Relaxed structures: Cs3Li3As2

One point defect at a time was put into Cs3Li3As2: Li vacancy; Cs vacancy (18-fold site). The perfect cell has 32 atoms. Its lattice was held, and the atoms relaxed.

A neutral Li vacancy in Cs3Li3As2 (R-3m), 32-atom cell, spin-polarized, relaxed in r2SCAN (VASP):
{"group": "C2/m", "cell": {"a": 16.582, "b": 13.074, "c": 10.558, "beta": 107.28}, "sites": [["As", "4i", 0.0101, 0, 0.2368], ["As", "4i", 0.0137, 0.5, 0.2559], ["As", "8j", 0.2373, 0.2509, 0.2602], ["Cs", "4h", 0, 0.2549, 0.5], ["Cs", "4i", 0.1497, 0, 0.5945], ["Cs", "4i", 0.1587, 0.5, 0.6021], ["Cs", "4i", 0.2424, 0, 0.9904], ["Cs", "8j", 0.0962, 0.2596, 0.902], ["Li", "2a", 0, 0, 0], ["Li", "4f", 0.25, 0.25, 0.5], ["Li", "8j", 0.1227, 0.1266, 0.248], ["Li", "8j", 0.1253, 0.3757, 0.2527]]}

A neutral Li vacancy in Cs3Li3As2 (R-3m), 32-atom cell, spin-polarized, relaxed in PBEsol (VASP):
{"group": "C2/m", "cell": {"a": 16.514, "b": 12.807, "c": 10.449, "beta": 108.36}, "sites": [["As", "4i", 0.0081, 0, 0.239], ["As", "4i", 0.0099, 0.5, 0.2583], ["As", "8j", 0.2399, 0.2526, 0.2573], ["Cs", "4h", 0, 0.2566, 0.5], ["Cs", "4i", 0.1483, 0, 0.5945], ["Cs", "4i", 0.159, 0.5, 0.6014], ["Cs", "4i", 0.2433, 0, 0.9908], ["Cs", "8j", 0.0963, 0.2584, 0.9008], ["Li", "2a", 0, 0, 0], ["Li", "4f", 0.25, 0.25, 0.5], ["Li", "8j", 0.1234, 0.1268, 0.2472], ["Li", "8j", 0.1245, 0.3776, 0.2504]]}

A neutral Cs vacancy (18-fold site) in Cs3Li3As2 (R-3m), 32-atom cell, spin-polarized, relaxed in r2SCAN (VASP):
{"group": "R-3m", "cell": {"a": 13.074, "c": 22.147}, "sites": [["As", "6c", 0, 0, 0.2368], ["As", "18h", 0.0071, 0.5036, 0.2379], ["Cs", "6c", 0, 0, 0.3992], ["Cs", "9e", 0, 0.5, 0], ["Cs", "18h", 0.0248, 0.5124, 0.6015], ["Li", "18g", 0, 0.2459, 0.5], ["Li", "18h", 0.0853, 0.1707, 0.1669]]}

A neutral Cs vacancy (18-fold site) in Cs3Li3As2 (R-3m), 32-atom cell, spin-polarized, relaxed in PBEsol (VASP):
{"group": "R-3m", "cell": {"a": 12.807, "c": 22.149}, "sites": [["As", "6c", 0, 0, 0.2409], ["As", "18h", 0.0064, 0.5032, 0.2401], ["Cs", "6c", 0, 0, 0.4002], ["Cs", "9e", 0, 0.5, 0], ["Cs", "18h", 0.0247, 0.5124, 0.6022], ["Li", "18g", 0, 0.2464, 0.5], ["Li", "18h", 0.0845, 0.1691, 0.1674]]}
